Relaxed structures: I4/mmm In(101) on F-43m CuI(110)

8 cells of In(101) on 3 of CuI(110), with [10-1] along [001]; the film is strained by +3.8% and −4.0% in the plane and +0.7% along its normal. The learned potential PET-MAD placed the film on the substrate, for up to three pairs of terminations. DFT then relaxed up to 6 Å on each side of the interface, with the rest of the substrate held and the rest of the film rigid, and the same atoms of each slab alone.

The interface (Cu27I27In40), relaxed in r2SCAN+rVV10:
94
Lattice="0 5.9851 0 -12.6964 0 0 0 0 44.8" pbc="T T F"
I -10.597 1.431 6.958
I -6.365 1.431 6.958
I -2.132 1.431 6.958
Cu -8.482 0.667 8.149
Cu -4.25 0.667 8.149
Cu -0.018 0.667 8.149
Cu -10.559 2.717 9.14
Cu -6.327 2.717 9.14
Cu -2.095 2.717 9.14
I -12.683 4.346 9.272
I -8.451 4.346 9.272
I -4.219 4.346 9.272
Cu -12.69 5.941 11.274
Cu -8.458 5.941 11.274
Cu -4.226 5.941 11.274
I -10.576 1.448 11.396
I -6.344 1.448 11.396
I -2.112 1.448 11.396
Cu -10.58 2.993 13.47
Cu -6.348 2.993 13.47
Cu -2.116 2.993 13.47
I -8.464 4.489 13.47
I -4.232 4.489 13.47
I 0 4.489 13.47
Cu -8.464 0 15.586
Cu -4.232 0 15.586
Cu 0 0 15.586
I -10.58 1.496 15.586
I -6.348 1.496 15.586
I -2.116 1.496 15.586
Cu -10.58 2.993 17.702
Cu -6.348 2.993 17.702
Cu -2.116 2.993 17.702
I -8.464 4.489 17.702
I -4.232 4.489 17.702
I 0 4.489 17.702
I -10.584 1.462 19.767
I -6.345 1.47 19.791
I -2.126 1.47 19.791
Cu -8.458 5.941 19.87
Cu -4.236 5.925 19.884
Cu -0.012 5.941 19.87
Cu -10.587 3.157 21.711
Cu -6.354 3.067 21.825
Cu -2.126 3.067 21.824
I -8.454 4.528 22.01
I -4.239 4.509 22.023
I -0.025 4.528 22.009
I -10.593 1.46 23.768
I -6.349 1.49 23.944
I -2.135 1.489 23.941
Cu -12.633 1.38 25.375
Cu -8.552 1.37 25.368
Cu -4.241 1.955 25.435
In -10.592 0.267 26.906
In -12.117 3.326 27.089
In -9.039 3.321 27.089
In -5.904 3.079 27.161
In -2.557 3.07 27.151
In -4.242 5.96 27.224
In -7.344 0.004 27.252
In -1.141 5.984 27.253
In -10.585 1.751 29.74
In -7.425 1.758 29.831
In -1.049 1.756 29.831
In -4.237 1.68 29.889
In -5.822 4.685 29.905
In -2.662 4.681 29.903
In -12.155 4.754 29.86
In -9.026 4.754 29.859
In -12.174 0.436 32.453
In -9 0.436 32.453
In -5.826 0.436 32.453
In -2.652 0.436 32.453
In -10.587 3.428 32.453
In -7.413 3.428 32.453
In -4.239 3.428 32.453
In -1.065 3.428 32.453
In -12.177 2.235 35.088
In -9.003 2.235 35.088
In -5.829 2.235 35.088
In -2.654 2.235 35.088
In -10.59 5.227 35.088
In -7.416 5.227 35.088
In -4.242 5.227 35.088
In -1.067 5.227 35.088
In -10.589 0.966 37.787
In -7.415 0.966 37.787
In -4.241 0.966 37.787
In -1.067 0.966 37.787
In -12.176 3.959 37.787
In -9.002 3.959 37.787
In -5.828 3.959 37.787
In -2.654 3.959 37.787

The strained slab of I4/mmm In(101) alone (In40), relaxed in r2SCAN+rVV10:
40
Lattice="0 5.9851 0 -12.6964 0 0 0 0 24" pbc="T T F"
In -10.585 0.055 6.68
In -7.411 0.054 6.681
In -4.237 0.058 6.678
In -1.063 0.052 6.682
In -12.176 3.045 6.681
In -9.002 3.047 6.68
In -5.829 3.049 6.679
In -2.654 3.048 6.679
In -10.588 1.758 9.408
In -7.414 1.757 9.406
In -4.24 1.755 9.407
In -1.066 1.758 9.407
In -5.826 4.749 9.407
In -2.653 4.748 9.407
In -12.175 4.75 9.407
In -9 4.75 9.407
In -12.173 0.545 12.01
In -8.999 0.545 12.01
In -5.825 0.545 12.01
In -2.651 0.545 12.01
In -10.586 3.537 12.01
In -7.412 3.537 12.01
In -4.238 3.537 12.01
In -1.064 3.537 12.01
In -12.176 2.344 14.645
In -9.002 2.344 14.645
In -5.828 2.344 14.645
In -2.654 2.344 14.645
In -10.589 5.337 14.645
In -7.415 5.337 14.645
In -4.241 5.337 14.645
In -1.067 5.337 14.645
In -10.588 1.075 17.344
In -7.414 1.075 17.344
In -4.24 1.075 17.344
In -1.066 1.075 17.344
In -12.175 4.068 17.344
In -9.001 4.068 17.344
In -5.827 4.068 17.344
In -2.653 4.068 17.344
